Relaxed structures from a DFT study of pyridine adsorbed on Si(100)-(2×1), with one NH2 and one H on each dimer, and every NH2 on the same side of the row

They can include metastable forms and reference structures, such as a clean host or a free molecule. Learned potentials proposed many of the starting structures, and made any amorphous part.

A slab (C5H33N5Si56), relaxed in r2SCAN+rVV10 with the first 32 atoms held:
99
Lattice="10.8715 0 0 0 10.8715 0 0 0 32" pbc="T T F"
H 0.806 0.806 5.006
H 6.239 0.804 5
H 1.912 1.912 5.006
H 7.35 1.914 5
H 3.524 3.524 5.006
H 8.957 3.522 5
H 4.63 4.63 5.006
H 10.068 4.632 5
H 0.804 6.239 5
H 6.242 6.242 5.006
H 7.348 7.348 5.006
H 1.914 7.35 5
H 3.522 8.957 5
H 8.959 8.959 5.006
H 4.632 10.068 5
H 10.066 10.066 5.006
Si 0 0 5.928
Si 5.436 0 5.928
Si 2.718 2.718 5.928
Si 8.154 2.718 5.928
Si 0 5.436 5.928
Si 5.436 5.436 5.928
Si 2.718 8.154 5.928
Si 8.154 8.154 5.928
Si 4.077 1.359 7.287
Si 9.513 1.359 7.287
Si 1.359 4.077 7.287
Si 6.795 4.077 7.287
Si 4.077 6.795 7.287
Si 9.513 6.795 7.287
Si 1.359 9.513 7.287
Si 6.795 9.513 7.287
Si 8.132 0.02 8.643
Si 5.456 2.695 8.643
Si 10.851 2.743 8.641
Si 8.178 5.415 8.645
Si 2.691 5.459 8.643
Si 0.021 8.131 8.645
Si 5.415 8.176 8.642
Si 2.742 10.85 8.645
Si 1.363 1.366 9.918
Si 4.069 4.074 9.918
Si 6.796 6.796 9.922
Si 9.51 9.509 9.925
Si 6.794 1.355 10.076
Si 9.524 4.083 10.082
Si 1.355 6.794 10.084
Si 4.077 9.506 10.08
Si 5.428 5.434 11.226
Si 0.01 10.87 11.228
Si 2.717 2.72 11.25
Si 8.159 8.144 11.251
Si 8.165 2.713 11.461
Si 0.013 5.431 11.498
Si 2.724 8.141 11.48
Si 5.443 10.858 11.476
Si 9.599 1.292 12.711
Si 4.007 1.412 12.717
Si 6.734 4.146 12.689
Si 4.153 6.713 12.731
Si 9.447 6.859 12.748
Si 6.881 9.445 12.737
Si 1.296 9.586 12.713
Si 1.454 4.015 12.761
Si 2.2 0.515 13.932
Si 4.96 3.204 13.901
Si 7.623 5.935 13.924
Si 10.371 8.676 13.93
Si 0.482 2.24 13.966
Si 3.273 4.917 14.003
Si 5.937 7.663 13.96
Si 8.679 10.393 13.961
H 2.581 0.128 15.331
H 5.343 2.837 15.308
H 7.931 5.51 15.321
H 10.773 8.353 15.328
N 10.788 2.748 15.531
N 8.39 0.032 15.612
N 5.578 8.123 15.613
H 7.8 0.85 15.713
N 3.053 5.259 15.691
H 5.157 9.039 15.712
H 2.165 5.62 16.047
H 10.301 2.049 16.08
H 0.556 3.275 16.112
H 4.992 7.452 16.101
H 8.04 10.178 16.227
H 3.403 4.555 16.326
H 9.849 5.24 16.497
C 10.165 6.147 17.005
N 0.611 6.333 17.108
H 8.171 6.862 17.366
C 9.229 7.051 17.495
C 1.037 7.449 17.703
H 2.115 7.58 17.752
C 9.685 8.201 18.123
C 0.182 8.408 18.228
H 8.986 8.929 18.517
H 0.583 9.298 18.695

A slab (C5H33N5Si56), relaxed in r2SCAN+rVV10 with the first 32 atoms held:
99
Lattice="10.8715 0 0 0 10.8715 0 0 0 32" pbc="T T F"
H 0.806 0.806 5.006
H 6.239 0.804 5
H 1.912 1.912 5.006
H 7.35 1.914 5
H 3.524 3.524 5.006
H 8.957 3.522 5
H 4.63 4.63 5.006
H 10.068 4.632 5
H 0.804 6.239 5
H 6.242 6.242 5.006
H 7.348 7.348 5.006
H 1.914 7.35 5
H 3.522 8.957 5
H 8.959 8.959 5.006
H 4.632 10.068 5
H 10.066 10.066 5.006
Si 0 0 5.928
Si 5.436 0 5.928
Si 2.718 2.718 5.928
Si 8.154 2.718 5.928
Si 0 5.436 5.928
Si 5.436 5.436 5.928
Si 2.718 8.154 5.928
Si 8.154 8.154 5.928
Si 4.077 1.359 7.287
Si 9.513 1.359 7.287
Si 1.359 4.077 7.287
Si 6.795 4.077 7.287
Si 4.077 6.795 7.287
Si 9.513 6.795 7.287
Si 1.359 9.513 7.287
Si 6.795 9.513 7.287
Si 8.13 0.024 8.642
Si 5.455 2.696 8.644
Si 10.85 2.743 8.645
Si 8.18 5.413 8.644
Si 2.694 5.457 8.645
Si 0.022 8.129 8.643
Si 5.413 8.178 8.643
Si 2.74 10.852 8.645
Si 1.362 1.365 9.924
Si 4.072 4.073 9.923
Si 6.798 6.796 9.915
Si 9.509 9.51 9.916
Si 6.796 1.362 10.079
Si 9.52 4.082 10.087
Si 1.354 6.789 10.083
Si 4.075 9.513 10.08
Si 5.442 5.432 11.226
Si 8.159 8.148 11.239
Si 0.004 10.863 11.227
Si 2.716 2.721 11.257
Si 8.16 2.72 11.476
Si 0.01 5.429 11.502
Si 2.721 8.141 11.472
Si 5.443 10.868 11.475
Si 9.6 1.288 12.711
Si 4.013 1.423 12.726
Si 6.73 4.155 12.718
Si 4.165 6.721 12.71
Si 9.437 6.865 12.739
Si 6.883 9.448 12.722
Si 1.288 9.575 12.711
Si 1.454 4.014 12.768
Si 2.203 0.501 13.916
Si 4.947 3.217 13.932
Si 10.361 8.67 13.94
Si 0.486 2.228 13.969
Si 3.265 4.956 13.998
Si 7.632 5.951 13.95
Si 5.936 7.678 13.955
Si 8.668 10.396 13.962
H 2.573 0.071 15.304
H 5.378 2.817 15.307
H 10.746 8.302 15.342
H 7.998 5.572 15.351
N 10.786 2.699 15.535
N 8.334 0.05 15.601
N 3.018 5.47 15.64
N 5.551 8.194 15.584
H 5.098 9.099 15.633
H 7.738 0.869 15.667
H 2.313 6.176 15.806
H 10.261 2.023 16.073
H 0.483 3.288 16.126
H 4.991 7.527 16.106
H 7.95 10.202 16.203
H 3 4.759 16.372
H 2.365 1.698 17.149
C 3.378 1.938 17.46
H 4.018 10.763 17.54
N 3.66 3.235 17.603
C 4.306 0.926 17.675
C 4.904 3.56 17.965
C 5.592 1.276 18.06
H 5.113 4.622 18.051
H 6.342 0.514 18.238
C 5.9 2.623 18.208
H 6.892 2.945 18.496

A slab (C5H33N5Si56), relaxed in r2SCAN+rVV10 with the first 32 atoms held:
99
Lattice="10.8715 0 0 0 10.8715 0 0 0 32" pbc="T T F"
H 0.806 0.806 5.006
H 6.239 0.804 5
H 1.912 1.912 5.006
H 7.35 1.914 5
H 3.524 3.524 5.006
H 8.957 3.522 5
H 4.63 4.63 5.006
H 10.068 4.632 5
H 0.804 6.239 5
H 6.242 6.242 5.006
H 7.348 7.348 5.006
H 1.914 7.35 5
H 3.522 8.957 5
H 8.959 8.959 5.006
H 4.632 10.068 5
H 10.066 10.066 5.006
Si 0 0 5.928
Si 5.436 0 5.928
Si 2.718 2.718 5.928
Si 8.154 2.718 5.928
Si 0 5.436 5.928
Si 5.436 5.436 5.928
Si 2.718 8.154 5.928
Si 8.154 8.154 5.928
Si 4.077 1.359 7.287
Si 9.513 1.359 7.287
Si 1.359 4.077 7.287
Si 6.795 4.077 7.287
Si 4.077 6.795 7.287
Si 9.513 6.795 7.287
Si 1.359 9.513 7.287
Si 6.795 9.513 7.287
Si 8.133 0.024 8.643
Si 5.458 2.698 8.643
Si 10.849 2.74 8.644
Si 8.173 5.414 8.645
Si 2.695 5.461 8.644
Si 0.025 8.131 8.643
Si 5.412 8.176 8.644
Si 2.741 10.847 8.644
Si 1.359 1.357 9.918
Si 4.079 4.084 9.92
Si 6.789 6.793 9.924
Si 9.516 9.513 9.919
Si 6.795 1.361 10.078
Si 9.512 4.078 10.08
Si 1.361 6.797 10.085
Si 4.074 9.507 10.083
Si 2.722 2.718 11.228
Si 8.158 8.15 11.231
Si 0.008 10.865 11.241
Si 5.431 5.438 11.254
Si 8.159 2.714 11.479
Si 0.007 5.43 11.478
Si 2.726 8.143 11.494
Si 5.443 10.863 11.471
Si 9.605 1.296 12.725
Si 4.014 1.43 12.706
Si 1.457 4.016 12.72
Si 6.726 4.144 12.727
Si 9.444 6.863 12.718
Si 6.889 9.451 12.718
Si 1.292 9.578 12.736
Si 4.163 6.729 12.763
Si 2.216 0.521 13.921
Si 4.926 3.218 13.931
Si 7.65 5.943 13.936
Si 10.357 8.657 13.937
Si 0.522 2.243 13.958
Si 3.229 4.943 13.996
Si 5.972 7.68 13.973
Si 8.674 10.391 13.963
H 2.622 0.176 15.319
H 5.306 2.824 15.327
H 8.032 5.57 15.338
H 10.712 8.26 15.336
N 8.353 0.012 15.61
N 0.202 2.732 15.606
N 2.88 5.337 15.644
N 5.709 8.19 15.623
H 7.837 0.878 15.707
H 10.633 3.637 15.717
H 5.119 9.006 15.743
H 2.528 6.258 15.899
H 10.574 2.055 16.171
H 2.385 4.626 16.169
H 7.904 10.177 16.184
H 5.376 7.47 16.253
H 1.286 9.437 16.705
N 2.474 7.875 17.32
C 2.102 9.155 17.362
H 3.758 6.449 18.055
C 3.473 7.496 18.122
H 2.378 0.261 18.153
C 2.711 10.102 18.178
C 4.137 8.363 18.979
C 3.751 9.696 19.003
H 4.944 8 19.603
H 4.253 10.406 19.649

A slab (C5H33N5Si56), relaxed in r2SCAN+rVV10 with the first 32 atoms held:
99
Lattice="10.8715 0 0 0 10.8715 0 0 0 32" pbc="T T F"
H 0.806 0.806 5.006
H 6.239 0.804 5
H 1.912 1.912 5.006
H 7.35 1.914 5
H 3.524 3.524 5.006
H 8.957 3.522 5
H 4.63 4.63 5.006
H 10.068 4.632 5
H 0.804 6.239 5
H 6.242 6.242 5.006
H 7.348 7.348 5.006
H 1.914 7.35 5
H 3.522 8.957 5
H 8.959 8.959 5.006
H 4.632 10.068 5
H 10.066 10.066 5.006
Si 0 0 5.928
Si 5.436 0 5.928
Si 2.718 2.718 5.928
Si 8.154 2.718 5.928
Si 0 5.436 5.928
Si 5.436 5.436 5.928
Si 2.718 8.154 5.928
Si 8.154 8.154 5.928
Si 4.077 1.359 7.287
Si 9.513 1.359 7.287
Si 1.359 4.077 7.287
Si 6.795 4.077 7.287
Si 4.077 6.795 7.287
Si 9.513 6.795 7.287
Si 1.359 9.513 7.287
Si 6.795 9.513 7.287
Si 8.132 0.025 8.645
Si 5.458 2.7 8.643
Si 10.849 2.74 8.643
Si 8.171 5.415 8.644
Si 2.695 5.461 8.646
Si 0.026 8.132 8.642
Si 5.411 8.177 8.644
Si 2.74 10.846 8.642
Si 1.358 1.354 9.916
Si 4.081 4.085 9.923
Si 6.785 6.792 9.924
Si 9.518 9.513 9.917
Si 6.794 1.363 10.08
Si 9.511 4.077 10.077
Si 1.362 6.8 10.085
Si 4.072 9.508 10.083
Si 2.729 2.706 11.223
Si 8.161 8.146 11.225
Si 0.006 10.867 11.242
Si 5.431 5.44 11.261
Si 8.158 2.718 11.479
Si 0.003 5.433 11.473
Si 2.726 8.147 11.497
Si 5.439 10.865 11.472
Si 9.6 1.297 12.724
Si 4.014 1.43 12.718
Si 1.449 4.003 12.696
Si 6.728 4.146 12.733
Si 9.438 6.859 12.719
Si 6.89 9.448 12.703
Si 1.29 9.583 12.739
Si 4.158 6.73 12.769
Si 2.212 0.521 13.936
Si 4.922 3.232 13.932
Si 7.641 5.95 13.944
Si 10.348 8.658 13.928
Si 0.518 2.246 13.956
Si 3.19 4.942 13.975
Si 5.963 7.697 13.975
Si 8.67 10.388 13.956
H 2.604 0.165 15.337
H 5.3 2.838 15.329
H 8.035 5.574 15.341
H 10.682 8.272 15.334
N 2.571 5.367 15.53
N 0.2 2.783 15.591
N 5.679 8.293 15.587
H 5.318 9.239 15.627
N 8.359 10.865 15.61
H 7.851 0.861 15.726
H 10.526 3.635 15.661
H 2.172 8.128 15.89
H 2.03 4.655 16.006
H 10.659 2.089 16.203
H 3.118 5.908 16.191
H 5.126 7.728 16.225
H 7.92 10.153 16.184
C 2.34 8.367 16.936
H 0.785 9.843 17.03
N 3.311 7.681 17.546
C 1.563 9.324 17.576
C 3.539 7.945 18.836
C 1.809 9.588 18.916
H 4.335 7.376 19.306
H 1.225 10.329 19.448
C 2.819 8.885 19.56
H 3.047 9.059 20.604
